Relaxed structures: Fm-3m ZrB12(110) on R-3m TlSbTe2(10-14)

3 cells of ZrB12(110) on 3 of TlSbTe2(10-14), with [1-1-2] along [20-2-1]; the film is strained by +4.3% and +2.8% in the plane and −0.6% along its normal. The learned potential PET-MAD placed the film on the substrate, for up to three pairs of terminations. DFT then relaxed up to 6 Å on each side of the interface, with the rest of the substrate held and the rest of the film rigid, and the same atoms of each slab alone.

The interface (144 B, 21 Sb, 42 Te, 21 Tl and 12 Zr atoms), relaxed in r2SCAN+rVV10:
240
Lattice="0 9.302 0 -13.3457 0 0 0 0 44.8" pbc="T T F"
Tl -8.901 5.963 6.793
Tl -4.453 5.963 6.793
Tl -0.004 5.963 6.793
Te -11.13 8.529 6.763
Te -6.682 8.529 6.763
Te -2.233 8.529 6.763
Sb -8.899 1.208 7.045
Sb -4.45 1.208 7.045
Sb -0.002 1.208 7.045
Te -11.131 3.542 7.01
Te -6.682 3.542 7.01
Te -2.234 3.542 7.01
Te -8.904 1.358 9.897
Te -4.455 1.358 9.897
Te -0.007 1.358 9.897
Sb -11.129 3.582 9.927
Sb -6.681 3.582 9.927
Sb -2.232 3.582 9.927
Tl -11.124 8.142 10.047
Tl -6.676 8.142 10.047
Tl -2.227 8.142 10.047
Te -8.902 5.654 10.123
Te -4.454 5.654 10.123
Te -0.005 5.654 10.123
Te -11.121 3.304 13.155
Te -6.673 3.304 13.155
Te -2.224 3.304 13.155
Tl -8.897 0.792 13.277
Tl -4.449 0.792 13.277
Tl 0 0.792 13.277
Sb -8.897 5.443 13.277
Sb -4.449 5.443 13.277
Sb 0 5.443 13.277
Te -11.121 7.583 13.401
Te -6.673 7.583 13.401
Te -2.224 7.583 13.401
Te -8.897 5.431 16.366
Te -4.449 5.431 16.366
Te 0 5.431 16.366
Tl -11.121 2.92 16.489
Tl -6.673 2.92 16.489
Tl -2.224 2.92 16.489
Sb -11.121 7.571 16.489
Sb -6.673 7.571 16.489
Sb -2.224 7.571 16.489
Te -8.897 0.408 16.613
Te -4.449 0.408 16.613
Te 0 0.408 16.613
Te -11.121 7.558 19.578
Te -6.673 7.558 19.578
Te -2.224 7.558 19.578
Sb -8.897 0.396 19.701
Sb -4.449 0.396 19.701
Sb 0 0.396 19.701
Tl -8.897 5.047 19.701
Tl -4.449 5.047 19.701
Tl 0 5.047 19.701
Te -11.121 2.536 19.824
Te -6.673 2.536 19.824
Te -2.224 2.536 19.824
Te -13.335 0.398 22.709
Te -8.882 0.405 22.674
Te -4.465 0.382 22.687
Sb -2.302 2.537 22.716
Sb -11.251 2.63 22.723
Sb -6.811 2.559 22.717
Tl -6.857 7.162 22.739
Te -4.407 4.658 22.764
Te -8.943 4.661 22.916
Te -0.019 4.655 22.946
Tl -2.144 7.224 22.896
Tl -11.156 7.169 23.012
Tl -4.7 6.792 25.179
Te -10.5 0.22 25.992
Tl -8.102 7.544 25.984
Sb -4.123 2.814 26.119
Te -6.463 4.349 26.159
Tl -12.507 6.836 26.255
Te -5.333 0.352 26.68
Te -10.046 4.941 27.015
Sb -8.439 1.881 27.092
Sb -12.948 3.149 27.148
Te -2.264 5.97 27.11
Te -1.612 0.06 27.246
B -11.192 0.004 28.114
B -3.432 3.019 28.241
B -6.865 5.185 28.187
B -7.073 0.491 28.316
B -12.969 0.079 28.44
B -1.533 3.083 28.415
B -11.804 4.687 28.395
B -2.526 7.696 28.428
B -12.032 1.538 28.55
B -8.486 5.567 28.492
B -7.32 8.069 28.46
B -2.425 1.635 28.575
B -6.167 6.75 28.641
B -2.543 4.458 28.688
B -12.096 7.89 28.66
B -8.813 7.296 29.092
B -4.191 4.178 29.343
B -10.346 8.237 29.267
B -5.669 5.165 29.355
Zr -9.762 3.273 29.487
Zr -5.108 8.964 29.536
Zr -0.408 6.269 29.613
B -13.185 1.127 29.782
B -1.309 2.074 29.809
B -7.421 4.531 29.826
B -10.289 0.658 29.876
B -7.054 1.292 29.909
B -4.194 2.556 30.06
B -1.332 3.818 30.06
B -11.7 4.73 30.061
B -2.761 7.659 30.065
B -13.154 8.677 30.104
B -2.879 1.382 30.205
B -11.633 1.721 30.232
B -8.76 5.705 30.168
B -7.272 7.674 30.211
B -5.678 6.694 30.285
B -11.704 7.712 30.312
B -2.804 4.671 30.361
B -8.668 1.178 30.708
B -7.423 2.917 30.68
B -5.699 2.034 30.823
B -13.202 4.256 30.937
B -11.757 0.117 31.008
B -2.59 2.948 31.02
B -11.682 3.185 31.047
B -10.2 5.196 30.995
B -7.22 6.059 31.017
B -1.283 8.216 30.973
B -2.836 9.209 30.999
B -11.684 6.223 31.07
B -2.772 6.163 31.09
B -4.257 7.206 31.056
B -7.333 9.175 31.065
B -8.755 2.577 31.841
B -5.751 0.471 31.857
B -10.174 3.617 31.929
Zr -9.526 7.539 31.929
B -4.302 8.754 31.929
Zr -4.99 4.722 32.007
B -13.178 5.697 31.969
B -1.269 6.694 31.955
Zr -0.63 1.378 32.117
B -5.705 2.095 32.646
B -7.2 3.102 32.63
B -11.672 0.018 32.691
B -8.73 0.94 32.654
B -2.726 3.054 32.698
B -13.185 4.058 32.728
B -7.193 6.144 32.696
B -11.663 3.053 32.813
B -10.161 5.173 32.774
B -2.76 6.144 32.842
B -11.671 6.191 32.804
B -4.273 7.186 32.814
B -1.266 8.265 32.76
B -7.222 9.238 32.8
B -2.788 9.289 32.763
B -4.259 2.542 33.524
B -8.707 5.643 33.524
B -13.156 8.744 33.524
B -10.164 0.498 33.612
B -7.224 1.518 33.605
B -2.774 1.492 33.556
B -11.63 1.556 33.646
B -1.266 3.599 33.612
B -11.673 4.619 33.605
B -7.222 4.593 33.556
B -2.733 4.657 33.646
B -5.715 6.699 33.612
B -11.671 7.694 33.556
B -2.776 7.719 33.605
B -7.181 7.758 33.646
Zr -4.809 0.119 34.389
B -13.151 1.016 34.444
B -1.264 1.999 34.405
Zr -9.257 3.22 34.389
B -4.254 4.117 34.444
B -5.713 5.099 34.405
Zr -0.36 6.321 34.389
B -8.703 7.217 34.444
B -10.161 8.2 34.405
B -7.29 1.485 35.257
B -2.716 1.472 35.323
B -4.258 2.515 35.273
B -11.738 4.586 35.257
B -7.165 4.573 35.323
B -8.707 5.616 35.273
B -11.614 7.674 35.323
B -2.841 7.687 35.257
B -13.155 8.716 35.273
B -10.225 0.361 35.458
B -11.719 1.502 35.511
B -1.328 3.461 35.458
B -2.822 4.603 35.511
B -5.777 6.562 35.458
B -7.271 7.704 35.511
B -5.681 1.957 36.064
B -7.107 3.041 36.054
B -10.129 5.058 36.064
B -11.555 6.141 36.054
B -1.232 8.159 36.064
B -2.658 9.242 36.054
B -8.758 0.813 36.203
B -13.207 3.914 36.203
B -4.309 7.014 36.203
B -11.638 3.092 36.325
B -2.741 6.193 36.325
B -7.19 9.294 36.325
B -2.883 2.99 36.363
B -7.332 6.091 36.363
B -11.78 9.192 36.363
Zr -0.651 1.336 36.7
Zr -5.099 4.437 36.7
Zr -9.548 7.537 36.7
B -8.545 2.453 36.942
B -12.993 5.554 36.942
B -4.096 8.655 36.942
B -5.38 0.407 37.009
B -9.828 3.507 37.009
B -0.931 6.608 37.009
B -3.877 2.576 37.616
B -8.326 5.677 37.616
B -12.774 8.778 37.616
B -7.016 2.445 37.731
B -11.464 5.545 37.731
B -2.567 8.646 37.731
B -8.121 0.959 37.753
B -12.569 4.06 37.753
B -3.672 7.16 37.753
B -5.383 1.99 37.886
B -9.831 5.091 37.886
B -0.934 8.191 37.886
B -6.602 0.741 38.072
B -11.051 3.842 38.072
B -2.154 6.942 38.072

The strained slab of Fm-3m ZrB12(110) alone (144 B and 12 Zr atoms), relaxed in r2SCAN+rVV10:
156
Lattice="0 9.302 0 -13.3457 0 0 0 0 23.04" pbc="T T F"
B -1.88 3.118 6.737
B -2.524 4.629 6.657
B -11.685 7.151 6.695
B -7.223 8.267 6.734
B -9.229 5.519 6.802
B -9.993 7.03 6.765
B -3.676 3.298 6.911
B -4.232 4.877 6.942
B -7.6 5.26 6.929
B -6.505 6.837 6.909
B -11.378 0.806 7.026
B -3.056 1.787 6.976
B -11.008 5.584 6.974
B -8.281 6.948 7.024
B -12.477 8.591 6.976
B -7.353 0.502 7.185
B -5.863 5.32 7.24
B -10.725 8.507 7.196
B -2.917 6.067 7.319
B -1.258 1.809 7.522
B -13.126 0.815 7.565
Zr -9.516 2.987 7.953
Zr -0.463 6.095 7.95
Zr -4.996 9.176 7.983
B -7.191 1.496 8.416
B -11.586 4.61 8.389
B -2.862 7.42 8.369
B -10.301 0.402 8.489
B -4.08 2.414 8.467
B -1.22 3.413 8.541
B -2.667 4.482 8.537
B -7.026 4.651 8.543
B -2.75 1.278 8.567
B -11.663 1.472 8.555
B -8.6 5.456 8.589
B -5.806 6.529 8.604
B -7.239 7.646 8.567
B -11.807 7.667 8.626
B -13.219 8.633 8.622
B -8.812 0.893 9.281
B -5.604 1.962 9.271
B -11.584 3.018 9.283
B -7.169 3.063 9.271
B -13.119 4.027 9.278
B -1.325 8.027 9.306
B -2.847 9.038 9.279
B -10.097 5.045 9.381
B -2.814 5.977 9.415
B -11.626 6.142 9.41
B -4.352 7.072 9.379
B -7.261 9.163 9.37
B -2.723 2.929 9.493
B -7.27 6.156 9.525
B -11.691 9.219 9.544
Zr -0.688 1.351 10.055
B -8.706 2.461 10.212
B -5.716 0.391 10.254
B -10.139 3.468 10.303
B -13.155 5.554 10.298
B -1.266 6.538 10.292
B -4.303 8.638 10.29
Zr -5.109 4.482 10.402
Zr -9.418 7.565 10.439
B -8.734 0.862 11.122
B -5.7 1.982 11.09
B -11.665 2.942 11.144
B -7.211 3.002 11.097
B -2.76 2.983 11.133
B -13.171 3.955 11.123
B -1.275 8.14 11.107
B -2.779 9.172 11.103
B -10.152 5.05 11.155
B -2.778 6.019 11.192
B -11.665 6.092 11.165
B -7.226 6.109 11.154
B -4.295 7.067 11.18
B -7.211 9.141 11.186
B -11.645 9.178 11.16
B -2.775 1.389 11.949
B -4.261 2.439 11.917
B -7.224 4.489 11.949
B -8.709 5.539 11.917
B -11.673 7.59 11.949
B -13.158 8.64 11.917
B -10.165 0.395 12.005
B -7.226 1.414 11.998
B -11.632 1.453 12.039
B -1.268 3.495 12.005
B -11.675 4.515 11.998
B -2.735 4.553 12.039
B -5.717 6.596 12.005
B -2.778 7.616 11.998
B -7.183 7.654 12.039
Zr -4.811 0.016 12.782
B -13.153 0.912 12.837
B -1.266 1.895 12.798
Zr -9.259 3.116 12.782
B -4.256 4.013 12.837
B -5.715 4.996 12.798
Zr -0.362 6.217 12.782
B -8.704 7.114 12.837
B -10.163 8.096 12.798
B -7.292 1.382 13.65
B -2.718 1.369 13.716
B -4.26 2.411 13.666
B -11.74 4.482 13.65
B -7.167 4.47 13.716
B -8.708 5.512 13.666
B -11.615 7.57 13.716
B -2.843 7.583 13.65
B -13.157 8.613 13.666
B -10.227 0.257 13.851
B -11.721 1.399 13.904
B -1.33 3.358 13.851
B -2.824 4.499 13.904
B -5.779 6.458 13.851
B -7.272 7.6 13.904
B -7.108 2.937 14.447
B -11.557 6.038 14.447
B -2.66 9.139 14.447
B -5.683 1.854 14.457
B -10.131 4.954 14.457
B -1.234 8.055 14.457
B -8.76 0.709 14.596
B -13.208 3.81 14.596
B -4.311 6.911 14.596
B -11.64 2.989 14.718
B -2.743 6.09 14.718
B -7.192 9.19 14.718
B -2.885 2.887 14.756
B -7.333 5.987 14.756
B -11.782 9.088 14.756
Zr -0.653 1.232 15.092
Zr -5.101 4.333 15.092
Zr -9.55 7.434 15.092
B -8.546 2.35 15.335
B -12.995 5.45 15.335
B -4.098 8.551 15.335
B -5.381 0.303 15.402
B -9.83 3.404 15.402
B -0.933 6.505 15.402
B -3.879 2.473 16.009
B -8.328 5.574 16.009
B -12.776 8.674 16.009
B -8.123 0.855 16.146
B -7.017 2.341 16.124
B -12.571 3.956 16.146
B -11.466 5.442 16.124
B -3.674 7.057 16.146
B -2.569 8.542 16.124
B -5.385 1.886 16.279
B -9.833 4.987 16.279
B -0.936 8.088 16.279
B -6.604 0.638 16.465
B -11.053 3.738 16.465
B -2.156 6.839 16.465

The interface (144 B, 21 Sb, 42 Te, 21 Tl and 12 Zr atoms), relaxed in r2SCAN+rVV10:
240
Lattice="0 9.302 0 -13.3457 0 0 0 0 44.8" pbc="T T F"
Te -11.13 8.529 7.034
Te -6.682 8.529 7.034
Te -2.233 8.529 7.034
Tl -8.901 5.963 7.064
Tl -4.453 5.963 7.064
Tl -0.004 5.963 7.064
Sb -8.899 1.208 7.316
Sb -4.45 1.208 7.316
Sb -0.002 1.208 7.316
Te -11.131 3.542 7.281
Te -6.682 3.542 7.281
Te -2.234 3.542 7.281
Te -8.904 1.358 10.168
Te -4.455 1.358 10.168
Te -0.007 1.358 10.168
Sb -11.129 3.582 10.198
Sb -6.681 3.582 10.198
Sb -2.232 3.582 10.198
Tl -11.124 8.142 10.318
Tl -6.676 8.142 10.318
Tl -2.227 8.142 10.318
Te -8.902 5.654 10.393
Te -4.454 5.654 10.393
Te -0.005 5.654 10.393
Te -11.121 3.304 13.425
Te -6.673 3.304 13.425
Te -2.224 3.304 13.425
Tl -8.897 0.792 13.548
Tl -4.449 0.792 13.548
Tl 0 0.792 13.548
Sb -8.897 5.443 13.548
Sb -4.449 5.443 13.548
Sb 0 5.443 13.548
Te -11.121 7.583 13.671
Te -6.673 7.583 13.671
Te -2.224 7.583 13.671
Te -8.897 5.431 16.637
Te -4.449 5.431 16.637
Te 0 5.431 16.637
Tl -11.121 2.92 16.76
Tl -6.673 2.92 16.76
Tl -2.224 2.92 16.76
Sb -11.121 7.571 16.76
Sb -6.673 7.571 16.76
Sb -2.224 7.571 16.76
Te -8.897 0.408 16.883
Te -4.449 0.408 16.883
Te 0 0.408 16.883
Te -11.121 7.558 19.849
Te -6.673 7.558 19.849
Te -2.224 7.558 19.849
Sb -8.897 0.396 19.972
Sb -4.449 0.396 19.972
Sb 0 0.396 19.972
Tl -8.897 5.047 19.972
Tl -4.449 5.047 19.972
Tl 0 5.047 19.972
Te -11.121 2.536 20.095
Te -6.673 2.536 20.095
Te -2.224 2.536 20.095
Te -13.3 0.378 22.955
Te -8.903 0.408 22.98
Te -4.466 0.39 22.991
Sb -2.132 2.506 23.002
Sb -6.568 2.611 22.997
Sb -10.994 2.623 23.133
Te -4.413 4.653 23.235
Tl -11.076 7.165 23.207
Tl -6.636 7.189 23.239
Tl -2.183 7.196 23.25
Te -0.021 4.631 23.346
Te -8.85 4.708 23.302
Te -6.889 1.772 26.068
Te -1.802 1.032 26.214
Te -10.703 2.477 26.153
Tl -12.201 9.231 26.476
Tl -8.591 8.213 26.622
Te -5.797 5.902 26.656
Tl -4.576 8.941 26.709
Sb -13.288 3.527 26.786
Te -11.913 6.164 26.937
Te -2.367 6.538 26.914
Sb -3.459 3.263 26.999
Sb -7.997 4.131 26.983
B -6.473 7.133 28.703
Zr -1.417 8.449 28.712
Zr -5.691 2.002 28.829
B -5.036 6.118 28.82
Zr -10.1 5.021 28.874
B -10.999 0.893 29.007
B -0.467 3.086 28.998
B -1.954 4.083 28.963
B -9.498 9.158 28.978
B -1.893 5.816 29.128
B -12.294 6.561 29.123
B -12.609 0.331 29.217
B -3.429 6.725 29.159
B -3.579 0.44 29.258
B -7.921 0.505 29.281
B -0.62 1.416 29.348
B -3.582 3.411 29.317
B -7.923 3.585 29.289
B -8.027 6.587 29.324
B -9.484 7.479 29.282
B -6.494 8.767 29.289
B -10.834 2.555 29.381
B -12.198 3.618 29.362
B -4.978 4.504 29.404
B -3.23 4.98 30.004
B -0.451 6.357 29.988
B -12.609 8.042 29.995
B -12.379 1.937 30.07
B -7.885 2.023 30.131
B -12.288 5.156 30.145
B -10.952 7.04 30.125
B -3.495 8.207 30.076
B -8.12 8.269 30.131
B -2.11 0.94 30.169
B -3.595 1.925 30.183
B -9.384 3.046 30.196
B -6.451 4.011 30.171
B -7.956 5.092 30.203
B -5.035 9.226 30.169
Zr -5.965 6.686 31.127
B -0.588 7.702 31.134
B -2.055 8.673 31.121
B -5.035 1.457 31.164
B -6.45 2.499 31.165
B -9.428 4.592 31.195
B -10.877 5.583 31.216
Zr -9.991 0.628 31.285
Zr -1.428 3.283 31.277
B -3.415 5.026 31.741
B -12.429 1.984 31.803
B -0.554 6.058 31.85
B -12.361 8.223 31.848
B -8.016 8.227 31.836
B -12.443 5.042 31.91
B -10.902 7.219 31.902
B -3.588 8.094 31.886
B -2.025 0.93 31.982
B -7.958 1.979 31.959
B -3.527 1.967 31.987
B -9.457 3.009 31.989
B -6.426 4.116 31.951
B -7.928 5.15 31.979
B -5.058 9.169 31.962
B -12.359 0.429 32.677
B -0.557 1.418 32.747
B -10.94 2.511 32.735
B -12.45 3.537 32.705
B -3.51 3.508 32.724
B -4.962 4.631 32.677
B -1.995 5.582 32.689
B -3.564 6.577 32.666
B -7.958 6.676 32.729
B -9.478 7.685 32.733
B -6.504 8.684 32.725
B -3.527 0.365 32.826
B -7.953 0.475 32.756
B -7.936 3.561 32.834
B -12.404 6.634 32.786
B -10.909 0.932 33.619
Zr -5.739 1.98 33.617
B -0.564 3.032 33.619
B -2.012 4.033 33.619
Zr -10.188 5.081 33.617
B -5.012 6.133 33.619
B -6.46 7.134 33.619
Zr -1.291 8.182 33.617
B -9.461 9.233 33.619
B -12.402 0.422 34.506
B -3.512 0.429 34.488
B -7.96 0.464 34.515
B -0.576 1.451 34.512
B -10.916 2.5 34.505
B -7.96 3.53 34.488
B -3.505 3.523 34.506
B -12.408 3.565 34.515
B -5.025 4.552 34.512
B -2.019 5.6 34.505
B -12.409 6.63 34.488
B -7.954 6.623 34.506
B -3.511 6.665 34.515
B -9.473 7.653 34.512
B -6.467 8.701 34.505
B -3.466 2.021 35.302
B -9.468 2.957 35.304
B -7.914 5.122 35.302
B -0.571 6.058 35.304
B -12.363 8.223 35.302
B -5.02 9.158 35.304
B -1.999 0.973 35.376
B -7.972 1.949 35.381
B -12.46 2.014 35.421
B -6.448 4.074 35.376
B -12.42 5.05 35.381
B -3.562 5.114 35.421
B -10.896 7.175 35.376
B -8.011 8.215 35.421
B -3.523 8.15 35.381
Zr -10.136 0.415 35.951
Zr -1.239 3.515 35.951
Zr -5.688 6.616 35.951
B -6.401 2.447 36.161
B -10.85 5.548 36.161
B -1.952 8.649 36.161
B -4.945 1.435 36.306
B -9.394 4.535 36.306
B -0.496 7.636 36.306
B -3.428 2.188 37.077
B -12.854 2.308 37.136
B -9.6 2.867 37.073
B -7.877 5.289 37.077
B -3.957 5.408 37.136
B -0.703 5.968 37.073
B -12.325 8.39 37.077
B -8.406 8.509 37.136
B -5.152 9.068 37.073
B -2.184 0.692 37.278
B -7.746 2.229 37.292
B -6.633 3.793 37.278
B -12.194 5.329 37.292
B -11.081 6.894 37.278
B -3.297 8.43 37.292
B -12.201 0.774 37.535
B -3.304 3.875 37.535
B -7.753 6.976 37.535
B -7.687 0.615 37.634
B -0.633 1.199 37.615
B -11.179 2.202 37.56
B -12.135 3.715 37.634
B -5.082 4.3 37.615
B -2.282 5.302 37.56
B -3.238 6.816 37.634
B -9.531 7.4 37.615
B -6.73 8.403 37.56
B -3.93 0.73 37.701
B -8.379 3.831 37.701
B -12.827 6.932 37.701

The strained slab of Fm-3m ZrB12(110) alone (144 B and 12 Zr atoms), relaxed in r2SCAN+rVV10:
156
Lattice="0 9.302 0 -13.3457 0 0 0 0 22.4" pbc="T T F"
Zr -5.464 1.842 6.746
Zr -9.903 4.939 6.744
Zr -1.011 8.037 6.742
B -10.624 0.812 6.787
B -1.728 3.922 6.791
B -6.167 7.035 6.792
B -0.366 2.932 6.914
B -4.811 6.035 6.913
B -9.262 9.126 6.91
B -7.649 0.461 7.122
B -3.565 0.501 7.117
B -0.426 1.211 7.13
B -12.094 3.56 7.121
B -8.012 3.596 7.126
B -4.875 4.316 7.133
B -12.461 6.702 7.118
B -3.196 6.664 7.122
B -9.319 7.407 7.127
B -12.298 0.375 7.244
B -10.807 2.474 7.2
B -3.401 3.476 7.247
B -1.905 5.583 7.196
B -7.846 6.571 7.249
B -6.354 8.689 7.189
B -2.026 0.668 7.926
B -7.665 2.094 7.923
B -6.472 3.773 7.935
B -12.107 5.199 7.915
B -10.921 6.864 7.925
B -3.21 8.303 7.915
B -12.5 2.073 8.025
B -3.598 5.174 8.024
B -8.044 8.267 8.021
B -3.364 1.95 8.104
B -9.332 2.916 8.093
B -7.812 5.048 8.105
B -0.431 6.019 8.09
B -12.257 8.151 8.103
B -4.88 9.121 8.088
B -4.889 1.408 9.044
B -9.337 4.508 9.043
B -0.439 7.61 9.042
B -6.338 2.412 9.067
B -10.786 5.513 9.064
B -1.888 8.615 9.063
Zr -10.23 0.411 9.22
Zr -1.341 3.494 9.221
Zr -5.8 6.57 9.218
B -12.396 1.977 9.738
B -3.497 5.076 9.738
B -7.945 8.174 9.735
B -1.951 0.945 9.82
B -7.93 1.907 9.798
B -6.4 4.042 9.826
B -12.379 5.012 9.794
B -10.848 7.15 9.816
B -3.481 8.11 9.793
B -3.415 1.982 9.882
B -9.413 2.924 9.866
B -7.866 5.081 9.886
B -0.515 6.026 9.863
B -12.312 8.186 9.88
B -4.964 9.122 9.86
B -7.933 0.424 10.642
B -0.526 1.443 10.644
B -10.894 2.466 10.644
B -12.383 3.53 10.641
B -4.974 4.542 10.646
B -1.995 5.565 10.643
B -3.485 6.629 10.641
B -9.424 7.647 10.641
B -6.443 8.661 10.64
B -12.361 0.414 10.656
B -3.456 0.387 10.738
B -7.903 3.485 10.741
B -3.465 3.513 10.657
B -12.352 6.59 10.738
B -7.917 6.612 10.659
B -10.868 0.909 11.547
Zr -5.698 1.957 11.545
B -0.523 3.009 11.547
B -1.971 4.01 11.547
Zr -10.147 5.058 11.545
B -4.971 6.11 11.547
B -6.419 7.11 11.547
Zr -1.25 8.158 11.545
B -9.42 9.21 11.547
B -12.361 0.399 12.434
B -7.919 0.441 12.443
B -3.47 0.406 12.415
B -0.535 1.428 12.44
B -10.875 2.476 12.433
B -12.367 3.541 12.443
B -7.919 3.506 12.415
B -3.464 3.499 12.434
B -4.984 4.529 12.44
B -1.977 5.577 12.433
B -12.368 6.607 12.415
B -7.913 6.6 12.434
B -3.47 6.642 12.443
B -9.432 7.629 12.44
B -6.426 8.678 12.433
B -3.424 1.998 13.23
B -9.427 2.933 13.232
B -7.873 5.098 13.23
B -0.53 6.034 13.232
B -12.322 8.199 13.23
B -4.979 9.135 13.232
B -1.958 0.95 13.303
B -7.931 1.925 13.309
B -12.418 1.99 13.349
B -6.406 4.051 13.303
B -12.379 5.026 13.309
B -3.521 5.091 13.349
B -10.855 7.151 13.303
B -3.482 8.127 13.309
B -7.97 8.192 13.349
Zr -10.095 0.392 13.879
Zr -1.198 3.492 13.879
Zr -5.647 6.593 13.879
B -6.36 2.424 14.089
B -10.809 5.524 14.089
B -1.911 8.625 14.089
B -4.904 1.411 14.234
B -9.353 4.512 14.234
B -0.455 7.613 14.234
B -3.387 2.165 15.005
B -9.559 2.844 15
B -7.836 5.266 15.005
B -0.662 5.944 15
B -12.284 8.367 15.005
B -5.11 9.045 15
B -12.813 2.284 15.064
B -3.916 5.385 15.064
B -8.365 8.486 15.064
B -2.143 0.669 15.205
B -7.705 2.205 15.219
B -6.592 3.77 15.205
B -12.153 5.306 15.219
B -11.04 6.87 15.205
B -3.256 8.407 15.219
B -12.16 0.751 15.463
B -0.592 1.176 15.543
B -11.138 2.178 15.488
B -3.263 3.852 15.463
B -5.041 4.276 15.543
B -2.24 5.279 15.488
B -7.711 6.952 15.463
B -9.489 7.377 15.543
B -6.689 8.38 15.488
B -7.646 0.591 15.562
B -3.889 0.707 15.629
B -12.094 3.692 15.562
B -8.338 3.808 15.629
B -3.197 6.793 15.562
B -12.786 6.908 15.629
